Relaxed structures from a DFT study of Ti on Mo's site at the 1/2⟨111⟩ 71° mixed dislocation in Mo (Im-3m)

They can include metastable forms and reference structures, such as a clean host or a free molecule. Learned potentials proposed many of the starting structures, and made any amorphous part.

The defect in the dipole's cell (Mo608Ti), relaxed in PBEsol with the first 426 atoms held:
609
Lattice="37.2058 0 -0.4518 1.2365 31.0146 0.4354 0 0 8.1315" pbc="T T T"
Mo 36.503 13.11 -0.17
Mo 32.739 15.192 -0.154
Mo 25.064 1.937 -0.149
Mo 32.927 1.933 -0.083
Mo 28.993 4.07 -0.117
Mo 36.82 4.25 -0.085
Mo 21.181 4.267 -0.144
Mo 25.13 6.333 -0.12
Mo 32.86 6.316 -0.112
Mo 17.371 6.608 -0.111
Mo 28.992 8.49 -0.117
Mo 36.648 8.634 -0.127
Mo 21.357 8.67 -0.1
Mo 32.789 10.741 -0.128
Mo 25.204 10.775 -0.101
Mo 28.992 12.929 -0.115
Mo 21.506 13.174 -0.055
Mo 25.257 15.262 -0.067
Mo 13.905 9.036 0.001
Mo 17.725 11.089 -0.047
Mo 21.602 17.72 0.013
Mo 25.364 19.785 -0.009
Mo 10.41 11.468 0.111
Mo 25.914 24.302 0.098
Mo 22.092 26.64 0.133
Mo 6.924 9.01 0.228
Mo 2.95 15.581 0.2
Mo 26.207 28.594 0.22
Mo 22.271 30.952 0.219
Mo 3.434 6.584 0.337
Mo 3.089 11.046 0.273
Mo 30.236 26.26 0.323
Mo 30.23 30.675 0.32
Mo 3.693 2.279 0.429
Mo 7.634 4.643 0.438
Mo 34.261 28.602 0.422
Mo 38.205 30.953 0.424
Mo 34.562 24.32 0.545
Mo 11.747 2.535 0.604
Mo 19.779 2.158 0.719
Mo 15.888 4.507 0.737
Mo 11.963 6.821 0.708
Mo 35.222 15.301 0.719
Mo 35.098 19.82 0.652
Mo 31.366 21.813 0.748
Mo 27.685 1.873 0.775
Mo 35.569 2.031 0.842
Mo 31.592 4.093 0.797
Mo 23.794 4.17 0.767
Mo 27.705 6.286 0.785
Mo 35.445 6.386 0.794
Mo 19.969 6.503 0.786
Mo 31.546 8.502 0.784
Mo 23.896 8.584 0.795
Mo 16.336 8.886 0.841
Mo 27.727 10.72 0.792
Mo 35.31 10.815 0.764
Mo 20.198 10.967 0.831
Mo 31.505 12.939 0.774
Mo 23.987 13.062 0.827
Mo 27.742 15.172 0.808
Mo 31.481 17.376 0.753
Mo 27.792 19.628 0.838
Mo 20.321 15.509 0.894
Mo 24.059 17.587 0.887
Mo 24.305 22.133 0.948
Mo 9.275 9.206 1.041
Mo 12.848 11.391 0.952
Mo 1.182 26.657 0.961
Mo 5.542 11.198 1.137
Mo 1.664 17.777 1.082
Mo 28.678 24.198 1.081
Mo 24.753 26.512 1.052
Mo 20.862 28.861 1.069
Mo 24.936 30.825 1.146
Mo 6.079 6.699 1.244
Mo 1.978 8.735 1.219
Mo 1.771 13.242 1.159
Mo 28.894 28.484 1.185
Mo 2.253 4.361 1.279
Mo 32.871 30.719 1.268
Mo 2.436 0.066 1.365
Mo 6.379 2.417 1.367
Mo 33.007 26.376 1.351
Mo 36.948 28.74 1.36
Mo 10.405 4.759 1.465
Mo 37.551 19.973 1.516
Mo 37.207 24.435 1.452
Mo 18.37 0.067 1.57
Mo 22.428 2.039 1.639
Mo 14.434 2.425 1.569
Mo 37.691 15.438 1.589
Mo 33.953 17.482 1.607
Mo 33.717 22.009 1.561
Mo 30.302 1.872 1.702
Mo 26.396 4.1 1.68
Mo 34.199 4.157 1.712
Mo 18.549 4.379 1.656
Mo 30.28 6.28 1.691
Mo 22.553 6.41 1.687
Mo 14.726 6.717 1.691
Mo 26.442 8.519 1.693
Mo 34.1 8.553 1.686
Mo 18.83 8.77 1.719
Mo 30.258 10.707 1.687
Mo 22.694 10.862 1.719
Mo 26.483 12.975 1.71
Mo 34.012 13.005 1.66
Mo 30.241 15.144 1.683
Mo 30.231 19.551 1.678
Mo 15.277 11.234 1.798
Mo 19.039 13.299 1.776
Mo 22.786 15.382 1.77
Mo 26.517 17.452 1.752
Mo 22.916 19.93 1.836
Mo 26.736 21.983 1.788
Mo 11.562 9.219 1.891
Mo 23.269 24.411 1.9
Mo 7.973 11.368 1.982
Mo 4.231 13.387 2.03
Mo 27.464 26.366 2.005
Mo 23.527 28.731 1.992
Mo 0.83 6.478 2.149
Mo 4.482 8.855 2.097
Mo 0.609 10.919 2.105
Mo 27.591 30.718 2.084
Mo 1.02 2.149 2.216
Mo 4.919 4.491 2.198
Mo 8.834 6.815 2.218
Mo 31.571 28.487 2.169
Mo 35.532 30.827 2.206
Mo 9.07 2.532 2.331
Mo 31.807 24.203 2.282
Mo 35.722 26.528 2.302
Mo 36.159 22.164 2.403
Mo 17.114 2.289 2.507
Mo 13.177 4.653 2.495
Mo 36.503 13.11 2.54
Mo 36.41 17.632 2.47
Mo 32.668 19.651 2.517
Mo 25.064 1.937 2.562
Mo 32.927 1.933 2.628
Mo 28.993 4.07 2.593
Mo 36.82 4.25 2.625
Mo 21.181 4.267 2.567
Mo 25.13 6.333 2.59
Mo 32.86 6.316 2.599
Mo 17.371 6.608 2.6
Mo 28.992 8.49 2.594
Mo 36.648 8.634 2.584
Mo 21.357 8.67 2.61
Mo 32.789 10.741 2.583
Mo 25.204 10.775 2.61
Mo 28.992 12.929 2.596
Mo 32.739 15.192 2.556
Mo 25.257 15.262 2.644
Mo 28.991 17.365 2.607
Mo 29.079 21.8 2.609
Mo 13.905 9.036 2.712
Mo 17.725 11.089 2.663
Mo 21.506 13.174 2.656
Mo 21.602 17.72 2.723
Mo 25.364 19.785 2.702
Mo 2.414 28.87 2.735
Mo 10.41 11.467 2.822
Mo 25.915 24.302 2.808
Mo 22.092 26.64 2.843
Mo 6.924 9.01 2.939
Mo 2.95 15.581 2.911
Mo 26.207 28.594 2.931
Mo 22.271 30.952 2.93
Mo 3.434 6.584 3.047
Mo 3.089 11.046 2.983
Mo 30.236 26.26 3.034
Mo 30.23 30.675 3.031
Mo 3.693 2.279 3.139
Mo 7.634 4.643 3.148
Mo 34.261 28.602 3.132
Mo 38.205 30.953 3.135
Mo 11.747 2.535 3.315
Mo 34.562 24.32 3.256
Mo 19.779 2.158 3.43
Mo 15.888 4.507 3.448
Mo 11.963 6.821 3.419
Mo 35.222 15.301 3.429
Mo 35.098 19.82 3.363
Mo 27.685 1.873 3.485
Mo 31.592 4.093 3.508
Mo 23.794 4.17 3.477
Mo 27.705 6.286 3.495
Mo 35.445 6.386 3.505
Mo 19.969 6.503 3.497
Mo 31.546 8.502 3.495
Mo 23.896 8.584 3.505
Mo 27.727 10.72 3.502
Mo 35.31 10.815 3.475
Mo 20.198 10.967 3.542
Mo 31.505 12.939 3.485
Mo 23.987 13.062 3.537
Mo 27.742 15.172 3.518
Mo 31.481 17.376 3.464
Mo 27.792 19.628 3.548
Mo 31.366 21.813 3.458
Mo 35.569 2.031 3.553
Mo 16.336 8.886 3.552
Mo 20.321 15.509 3.605
Mo 24.059 17.587 3.598
Mo 12.848 11.391 3.662
Mo 24.305 22.133 3.658
Mo 1.182 26.657 3.671
Mo 9.274 9.205 3.752
Mo 5.542 11.198 3.848
Mo 1.664 17.777 3.792
Mo 28.677 24.197 3.791
Mo 24.753 26.512 3.762
Mo 20.862 28.861 3.78
Mo 1.978 8.735 3.929
Mo 1.771 13.242 3.869
Mo 28.894 28.484 3.895
Mo 24.936 30.825 3.857
Mo 2.253 4.361 3.99
Mo 6.079 6.699 3.954
Mo 32.871 30.719 3.978
Mo 2.436 0.066 4.075
Mo 6.379 2.417 4.078
Mo 33.007 26.376 4.062
Mo 36.948 28.74 4.071
Mo 10.405 4.759 4.176
Mo 37.551 19.973 4.227
Mo 37.207 24.435 4.163
Mo 18.37 0.067 4.28
Mo 22.428 2.039 4.349
Mo 14.434 2.425 4.279
Mo 37.691 15.438 4.299
Mo 33.953 17.482 4.318
Mo 33.717 22.009 4.271
Mo 30.302 1.872 4.413
Mo 26.396 4.1 4.39
Mo 34.199 4.157 4.423
Mo 18.549 4.379 4.367
Mo 30.28 6.28 4.402
Mo 22.553 6.41 4.398
Mo 14.726 6.717 4.402
Mo 26.442 8.519 4.404
Mo 34.1 8.553 4.396
Mo 18.83 8.77 4.429
Mo 30.258 10.707 4.397
Mo 22.694 10.862 4.429
Mo 26.483 12.975 4.42
Mo 34.012 13.005 4.37
Mo 30.241 15.144 4.393
Mo 30.231 19.551 4.388
Mo 15.277 11.234 4.509
Mo 19.039 13.299 4.487
Mo 22.786 15.382 4.48
Mo 26.517 17.452 4.462
Mo 22.916 19.93 4.547
Mo 26.736 21.983 4.498
Mo 11.562 9.219 4.602
Mo 23.269 24.411 4.61
Mo 7.973 11.368 4.693
Mo 4.231 13.387 4.741
Mo 27.464 26.366 4.715
Mo 23.527 28.731 4.703
Mo 4.482 8.855 4.808
Mo 0.609 10.919 4.816
Mo 27.591 30.718 4.794
Mo 1.02 2.149 4.926
Mo 4.919 4.491 4.909
Mo 0.83 6.478 4.86
Mo 8.834 6.815 4.928
Mo 31.571 28.487 4.879
Mo 35.532 30.827 4.917
Mo 9.07 2.532 5.041
Mo 31.806 24.204 4.992
Mo 35.722 26.528 5.012
Mo 36.159 22.164 5.113
Mo 17.114 2.289 5.218
Mo 13.177 4.653 5.205
Mo 36.41 17.632 5.18
Mo 32.668 19.651 5.228
Mo 25.064 1.937 5.272
Mo 32.927 1.933 5.338
Mo 28.993 4.07 5.304
Mo 36.82 4.25 5.336
Mo 21.181 4.267 5.277
Mo 25.13 6.333 5.301
Mo 32.86 6.316 5.309
Mo 17.371 6.608 5.31
Mo 28.992 8.49 5.304
Mo 36.648 8.634 5.294
Mo 21.357 8.67 5.321
Mo 32.788 10.741 5.293
Mo 25.204 10.775 5.32
Mo 28.992 12.929 5.307
Mo 36.503 13.11 5.251
Mo 32.739 15.192 5.267
Mo 28.991 17.365 5.318
Mo 29.079 21.8 5.319
Mo 13.905 9.036 5.422
Mo 17.725 11.089 5.374
Mo 21.506 13.174 5.366
Mo 25.257 15.262 5.354
Mo 21.602 17.721 5.434
Mo 25.364 19.785 5.412
Mo 2.414 28.87 5.445
Mo 10.41 11.467 5.532
Mo 25.914 24.302 5.519
Mo 6.924 9.01 5.649
Mo 2.95 15.581 5.621
Mo 22.092 26.64 5.554
Mo 26.207 28.594 5.641
Mo 22.271 30.952 5.64
Mo 3.089 11.046 5.694
Mo 30.235 26.26 5.744
Mo 30.23 30.675 5.741
Mo 3.693 2.279 5.85
Mo 3.434 6.584 5.758
Mo 34.261 28.602 5.843
Mo 38.205 30.953 5.845
Mo 7.634 4.642 5.859
Mo 11.747 2.535 6.025
Mo 34.561 24.32 5.966
Mo 19.779 2.158 6.14
Mo 11.963 6.821 6.129
Mo 35.222 15.301 6.14
Mo 35.098 19.82 6.073
Mo 27.685 1.873 6.196
Mo 31.592 4.093 6.218
Mo 23.794 4.17 6.188
Mo 15.888 4.507 6.158
Mo 27.705 6.286 6.206
Mo 35.445 6.386 6.215
Mo 19.969 6.503 6.207
Mo 31.546 8.502 6.205
Mo 23.896 8.584 6.216
Mo 27.727 10.72 6.213
Mo 35.31 10.815 6.185
Mo 31.505 12.939 6.195
Mo 23.987 13.062 6.248
Mo 27.742 15.172 6.229
Mo 31.481 17.376 6.174
Mo 31.366 21.813 6.169
Mo 35.569 2.031 6.263
Mo 16.336 8.886 6.262
Mo 20.198 10.967 6.252
Mo 20.321 15.509 6.315
Mo 24.059 17.587 6.308
Mo 27.792 19.628 6.259
Mo 12.848 11.39 6.373
Mo 24.305 22.133 6.369
Mo 1.182 26.657 6.382
Mo 9.274 9.206 6.463
Mo 1.664 17.777 6.503
Mo 28.677 24.197 6.502
Mo 24.753 26.512 6.473
Mo 20.862 28.861 6.49
Mo 1.978 8.735 6.64
Mo 5.542 11.198 6.558
Mo 1.771 13.242 6.58
Mo 28.894 28.484 6.606
Mo 24.936 30.826 6.567
Mo 2.253 4.361 6.7
Mo 6.079 6.699 6.665
Mo 32.871 30.719 6.689
Mo 2.436 0.066 6.786
Mo 6.379 2.417 6.789
Mo 33.007 26.376 6.772
Mo 36.948 28.74 6.781
Mo 10.405 4.758 6.887
Mo 37.551 19.973 6.937
Mo 37.207 24.435 6.873
Mo 18.37 0.067 6.991
Mo 14.434 2.425 6.99
Mo 37.691 15.438 7.009
Mo 33.953 17.482 7.028
Mo 33.717 22.009 6.981
Mo 30.302 1.872 7.124
Mo 22.428 2.039 7.06
Mo 26.396 4.1 7.101
Mo 34.199 4.157 7.134
Mo 18.549 4.379 7.078
Mo 30.28 6.28 7.113
Mo 22.553 6.41 7.109
Mo 14.726 6.717 7.113
Mo 26.442 8.519 7.115
Mo 34.1 8.553 7.107
Mo 18.83 8.77 7.14
Mo 30.258 10.707 7.108
Mo 22.694 10.862 7.14
Mo 26.483 12.975 7.131
Mo 34.012 13.005 7.081
Mo 30.241 15.144 7.104
Mo 30.231 19.551 7.098
Mo 15.277 11.234 7.22
Mo 19.039 13.299 7.198
Mo 22.786 15.382 7.191
Mo 26.517 17.452 7.172
Mo 26.736 21.983 7.208
Mo 11.562 9.219 7.313
Mo 22.916 19.93 7.257
Mo 23.269 24.411 7.32
Mo 7.973 11.368 7.404
Mo 27.464 26.366 7.425
Mo 23.527 28.731 7.413
Mo 4.482 8.855 7.519
Mo 0.609 10.919 7.527
Mo 4.231 13.387 7.452
Mo 27.591 30.718 7.504
Mo 1.02 2.149 7.637
Mo 4.919 4.491 7.62
Mo 0.83 6.478 7.571
Mo 8.834 6.815 7.639
Mo 31.571 28.487 7.589
Mo 35.532 30.827 7.627
Mo 31.807 24.204 7.702
Mo 35.722 26.528 7.722
Mo 9.07 2.532 7.752
Mo 36.159 22.164 7.823
Mo 17.114 2.289 7.929
Mo 13.177 4.653 7.916
Mo 36.41 17.632 7.89
Mo 32.668 19.651 7.938
Mo 28.991 17.365 8.028
Mo 29.078 21.8 8.029
Mo 2.414 28.87 8.156
Mo 14.124 13.567 0.038
Mo 17.855 15.637 0.019
Mo 10.4 15.874 0.106
Mo 21.81 22.249 0.071
Mo 6.688 13.537 0.183
Mo 7.77 0.3 0.521
Mo 15.706 0.194 0.643
Mo 16.582 13.432 0.902
Mo 5.072 28.987 0.946
Mo 9.16 13.643 1.036
Mo 12.899 15.848 0.981
Mo 16.653 17.958 0.962
Mo 9.136 18.079 1.012
Mo 20.443 20.052 0.958
Mo 5.333 20.205 1.024
Mo 12.917 20.292 0.992
Mo 1.456 22.284 1.022
Mo 16.746 22.435 0.991
Mo 9.088 22.515 0.999
Mo 20.672 24.515 1.003
Mo 5.198 24.632 0.995
Mo 12.94 24.738 0.999
Mo 16.845 26.848 1.022
Mo 9.049 26.926 0.988
Mo 12.956 29.143 1.014
Mo 5.419 15.718 1.07
Mo 10.411 0.343 1.469
Mo 19.135 17.845 1.843
Mo 11.65 13.654 1.893
Mo 7.903 15.828 1.943
Mo 15.383 15.759 1.855
Mo 11.65 18.089 1.903
Mo 15.437 20.243 1.89
Mo 7.852 20.277 1.916
Mo 19.282 22.349 1.889
Mo 3.996 22.384 1.915
Ti 11.649 22.528 1.906
Mo 7.781 24.703 1.9
Mo 15.511 24.686 1.909
Mo 3.821 26.768 1.874
Mo 19.46 26.752 1.932
Mo 11.648 26.948 1.906
Mo 7.716 29.084 1.872
Mo 15.576 29.08 1.937
Mo 4.139 17.908 1.959
Mo 5.108 0.193 2.293
Mo 13.05 0.301 2.416
Mo 14.124 13.567 2.748
Mo 17.855 15.637 2.729
Mo 10.4 15.876 2.817
Mo 6.631 18.015 2.839
Mo 14.159 18.042 2.793
Mo 2.826 20.1 2.846
Mo 17.946 20.158 2.78
Mo 10.381 20.305 2.818
Mo 21.812 22.249 2.781
Mo 6.541 22.465 2.816
Mo 14.206 22.498 2.811
Mo 2.605 24.54 2.802
Mo 18.087 24.608 2.812
Mo 10.357 24.744 2.812
Mo 6.444 26.861 2.786
Mo 14.245 26.919 2.823
Mo 10.339 29.145 2.796
Mo 6.688 13.536 2.893
Mo 18.213 28.98 2.86
Mo 7.77 0.3 3.232
Mo 15.705 0.193 3.353
Mo 16.582 13.433 3.612
Mo 9.16 13.642 3.746
Mo 12.899 15.846 3.691
Mo 16.654 17.956 3.673
Mo 9.14 18.086 3.722
Mo 20.443 20.052 3.668
Mo 5.331 20.204 3.735
Mo 12.91 20.305 3.704
Mo 1.458 22.283 3.732
Mo 16.739 22.435 3.701
Mo 9.104 22.516 3.712
Mo 20.672 24.515 3.713
Mo 5.197 24.632 3.705
Mo 12.931 24.724 3.711
Mo 16.847 26.849 3.732
Mo 9.053 26.92 3.699
Mo 5.072 28.987 3.657
Mo 12.956 29.145 3.724
Mo 5.419 15.718 3.78
Mo 10.411 0.343 4.179
Mo 11.65 13.654 4.604
Mo 15.385 15.756 4.566
Mo 19.135 17.845 4.555
Mo 11.652 18.088 4.615
Mo 15.437 20.24 4.601
Mo 7.851 20.279 4.629
Mo 19.286 22.349 4.6
Mo 3.993 22.384 4.626
Mo 11.649 22.528 4.632
Mo 7.779 24.701 4.612
Mo 15.511 24.688 4.622
Mo 3.822 26.768 4.584
Mo 19.46 26.751 4.643
Mo 11.65 26.949 4.618
Mo 7.713 29.088 4.582
Mo 15.577 29.082 4.648
Mo 7.902 15.825 4.653
Mo 4.139 17.908 4.67
Mo 5.109 0.192 5.003
Mo 13.05 0.302 5.126
Mo 17.856 15.636 5.439
Mo 14.124 13.566 5.458
Mo 10.399 15.876 5.525
Mo 6.631 18.014 5.548
Mo 14.158 18.044 5.502
Mo 17.947 20.158 5.489
Mo 10.382 20.308 5.524
Mo 21.811 22.249 5.491
Mo 6.542 22.465 5.526
Mo 14.203 22.499 5.517
Mo 2.604 24.541 5.512
Mo 18.087 24.608 5.521
Mo 10.359 24.741 5.519
Mo 6.444 26.862 5.495
Mo 14.244 26.919 5.532
Mo 10.339 29.145 5.506
Mo 6.688 13.536 5.603
Mo 2.825 20.099 5.556
Mo 18.214 28.981 5.57
Mo 7.769 0.301 5.943
Mo 15.705 0.193 6.064
Mo 16.582 13.432 6.323
Mo 12.899 15.848 6.404
Mo 16.653 17.957 6.385
Mo 9.137 18.08 6.433
Mo 20.444 20.051 6.379
Mo 5.332 20.205 6.447
Mo 12.916 20.295 6.417
Mo 1.457 22.284 6.443
Mo 16.745 22.435 6.413
Mo 9.092 22.516 6.425
Mo 20.673 24.516 6.424
Mo 5.198 24.631 6.417
Mo 12.938 24.735 6.424
Mo 16.845 26.849 6.444
Mo 9.05 26.926 6.411
Mo 5.071 28.988 6.368
Mo 12.956 29.144 6.436
Mo 9.16 13.641 6.457
Mo 5.418 15.717 6.492
Mo 10.411 0.343 6.889
Mo 11.65 13.654 7.313
Mo 15.385 15.755 7.276
Mo 19.135 17.845 7.264
Mo 11.647 18.088 7.322
Mo 15.44 20.245 7.309
Mo 7.853 20.274 7.336
Mo 19.284 22.349 7.31
Mo 3.992 22.384 7.336
Mo 11.649 22.529 7.311
Mo 7.781 24.705 7.319
Mo 15.513 24.684 7.329
Mo 3.821 26.768 7.294
Mo 11.646 26.949 7.325
Mo 7.715 29.086 7.292
Mo 7.902 15.826 7.364
Mo 4.139 17.908 7.38
Mo 19.46 26.752 7.353
Mo 15.578 29.083 7.358
Mo 5.109 0.192 7.715
Mo 13.05 0.301 7.837
Mo 14.155 18.05 8.214
Mo 17.948 20.157 8.201
Mo 10.388 20.319 8.237
Mo 6.548 22.466 8.238
Mo 14.19 22.499 8.23
Mo 2.605 24.54 8.223
Mo 18.088 24.609 8.233
Mo 10.366 24.73 8.232
Mo 6.442 26.862 8.208
Mo 14.241 26.913 8.243
Mo 10.339 29.147 8.218
Mo 6.63 18.014 8.26
Mo 2.826 20.1 8.267
Mo 18.213 28.98 8.281

The defect in the perfect supercell (Mo215Ti), relaxed in PBEsol with the first 36 atoms held:
216
Lattice="20.444 0 -0.9035 11.4997 19.9182 0 0 0 8.1315" pbc="T T T"
Mo 7.667 8.853 0
Mo 11.5 11.066 0
Mo 23 13.279 0
Mo 19.166 15.492 0
Mo 10.222 8.853 0.904
Mo 6.389 11.066 0.904
Mo 17.889 13.279 0.904
Mo 21.722 15.492 0.904
Mo 8.944 6.639 1.807
Mo 8.944 11.066 1.807
Mo 20.444 13.279 1.807
Mo 20.444 17.705 1.807
Mo 7.667 8.853 2.711
Mo 11.5 11.066 2.711
Mo 23 13.279 2.711
Mo 19.166 15.492 2.711
Mo 10.222 8.853 3.614
Mo 6.389 11.066 3.614
Mo 17.889 13.279 3.614
Mo 21.722 15.492 3.614
Mo 8.944 6.639 4.518
Mo 8.944 11.066 4.518
Mo 20.444 13.279 4.518
Mo 20.444 17.705 4.518
Mo 7.667 8.853 5.421
Mo 11.5 11.066 5.421
Mo 23 13.279 5.421
Mo 19.166 15.492 5.421
Mo 10.222 8.853 6.325
Mo 6.389 11.066 6.325
Mo 17.889 13.279 6.325
Mo 21.722 15.492 6.325
Mo 8.944 6.639 7.228
Mo 8.944 11.066 7.228
Mo 20.444 13.279 7.228
Mo 20.444 17.705 7.228
Mo 7.666 0 0
Mo 15.333 0 0.001
Mo 3.834 2.213 -0.004
Mo 11.503 2.213 0
Ti 19.166 2.213 0
Mo 7.666 4.426 0
Mo 15.333 4.426 0.001
Mo 3.832 6.639 0
Mo 11.5 6.639 0
Mo 19.166 6.639 0
Mo 15.334 8.851 0
Mo 22.999 8.851 0
Mo 19.167 11.065 0
Mo 7.666 13.279 0
Mo 15.334 13.278 0
Mo 11.5 15.494 0
Mo 26.834 15.494 0.001
Mo 15.331 17.706 0
Mo 23 17.706 0
Mo 2.556 0 0.903
Mo 10.222 0 0.903
Mo 6.386 2.213 0.904
Mo 14.054 2.213 0.907
Mo 2.556 4.427 0.903
Mo 10.222 4.426 0.903
Mo 17.885 4.433 0.908
Mo 6.388 6.639 0.904
Mo 14.057 6.639 0.904
Mo 21.722 6.64 0.906
Mo 17.889 8.851 0.903
Mo 14.055 11.067 0.904
Mo 21.722 11.066 0.903
Mo 10.222 13.28 0.903
Mo 25.555 13.278 0.904
Mo 14.054 15.494 0.903
Mo 10.222 17.706 0.903
Mo 17.888 17.705 0.904
Mo 25.556 17.706 0.904
Mo 29.384 19.912 0.908
Mo 5.109 0.001 1.806
Mo 12.778 0 1.808
Mo 20.439 0.008 1.804
Mo 1.284 2.214 1.811
Mo 8.946 2.213 1.807
Mo 16.62 2.213 1.804
Mo 5.109 4.426 1.807
Mo 12.777 4.426 1.807
Mo 20.44 4.418 1.804
Mo 16.614 6.634 1.805
Mo 5.111 8.853 1.807
Mo 12.777 8.853 1.807
Mo 20.444 8.852 1.807
Mo 16.611 11.065 1.807
Mo 24.277 11.066 1.807
Mo 12.778 13.279 1.807
Mo 8.944 15.494 1.807
Mo 16.61 15.492 1.807
Mo 24.277 15.492 1.807
Mo 12.778 17.705 1.809
Mo 28.114 17.711 1.804
Mo 7.667 0 2.71
Mo 15.331 0.001 2.712
Mo 3.826 2.213 2.708
Mo 11.499 2.213 2.711
Mo 19.165 2.212 2.726
Mo 7.667 4.426 2.711
Mo 15.33 4.425 2.713
Mo 22.999 4.429 2.712
Mo 3.833 6.64 2.71
Mo 11.5 6.639 2.711
Mo 19.169 6.641 2.712
Mo 15.332 8.854 2.711
Mo 23 8.852 2.711
Mo 19.167 11.065 2.711
Mo 7.667 13.279 2.71
Mo 15.333 13.28 2.71
Mo 11.5 15.493 2.711
Mo 26.832 15.49 2.711
Mo 15.333 17.705 2.71
Mo 23 17.705 2.711
Mo 10.221 0 3.614
Mo 6.391 2.213 3.614
Mo 14.056 2.213 3.616
Mo 10.221 4.427 3.614
Mo 17.887 4.429 3.615
Mo 6.388 6.639 3.614
Mo 14.057 6.639 3.613
Mo 21.722 6.64 3.616
Mo 17.888 8.851 3.612
Mo 14.056 11.066 3.614
Mo 21.722 11.067 3.614
Mo 10.222 13.28 3.615
Mo 25.555 13.279 3.614
Mo 14.056 15.492 3.614
Mo 10.224 17.704 3.615
Mo 17.888 17.706 3.614
Mo 25.556 17.706 3.613
Mo 14.055 19.916 3.615
Mo 29.387 19.915 3.615
Mo 5.11 0.001 4.516
Mo 12.778 0.001 4.519
Mo 1.281 2.213 4.518
Mo 8.944 2.213 4.518
Mo 16.607 2.214 4.517
Mo 5.11 4.425 4.516
Mo 12.778 4.425 4.519
Mo 20.446 4.429 4.516
Mo 16.611 6.639 4.516
Mo 5.112 8.854 4.517
Mo 12.776 8.854 4.519
Mo 20.445 8.851 4.52
Mo 16.611 11.067 4.518
Mo 24.277 11.066 4.518
Mo 12.777 13.278 4.517
Mo 8.944 15.494 4.516
Mo 16.612 15.491 4.517
Mo 24.277 15.492 4.518
Mo 12.777 17.706 4.52
Mo 28.11 17.705 4.516
Mo 7.667 0 5.421
Mo 3.832 2.213 5.419
Mo 11.498 2.213 5.421
Mo 19.167 2.214 5.405
Mo 7.667 4.427 5.421
Mo 15.334 4.429 5.42
Mo 3.832 6.639 5.423
Mo 11.5 6.639 5.421
Mo 19.164 6.641 5.42
Mo 15.333 8.853 5.421
Mo 23.001 8.855 5.421
Mo 19.167 11.065 5.421
Mo 7.666 13.278 5.422
Mo 15.333 13.278 5.421
Mo 11.5 15.494 5.423
Mo 26.833 15.492 5.421
Mo 15.331 17.706 5.423
Mo 23 17.705 5.421
Mo 11.502 19.915 5.419
Mo 26.833 19.916 5.42
Mo 2.558 0.002 6.322
Mo 10.222 0 6.325
Mo 17.893 0.008 6.327
Mo 6.389 2.213 6.324
Mo 14.063 2.213 6.328
Mo 21.712 2.213 6.327
Mo 2.557 4.425 6.323
Mo 10.222 4.426 6.325
Mo 17.893 4.418 6.327
Mo 6.388 6.64 6.324
Mo 14.055 6.64 6.325
Mo 21.719 6.634 6.327
Mo 17.889 8.852 6.324
Mo 14.056 11.065 6.325
Mo 21.722 11.066 6.325
Mo 10.222 13.28 6.324
Mo 25.555 13.279 6.325
Mo 14.056 15.491 6.324
Mo 10.22 17.704 6.323
Mo 17.888 17.705 6.324
Mo 25.555 17.705 6.325
Mo 5.111 0 7.228
Mo 12.78 0.001 7.228
Mo 8.943 2.213 7.229
Mo 16.604 2.213 7.223
Mo 5.111 4.426 7.227
Mo 12.78 4.426 7.229
Mo 20.448 4.432 7.223
Mo 16.61 6.64 7.226
Mo 5.111 8.852 7.229
Mo 12.778 8.853 7.229
Mo 20.444 8.851 7.228
Mo 16.611 11.066 7.228
Mo 24.278 11.067 7.228
Mo 12.778 13.279 7.228
Mo 8.944 15.492 7.228
Mo 16.611 15.492 7.228
Mo 24.278 15.492 7.228
Mo 12.774 17.711 7.23
Mo 28.11 17.705 7.225
Mo 11.504 19.912 8.126
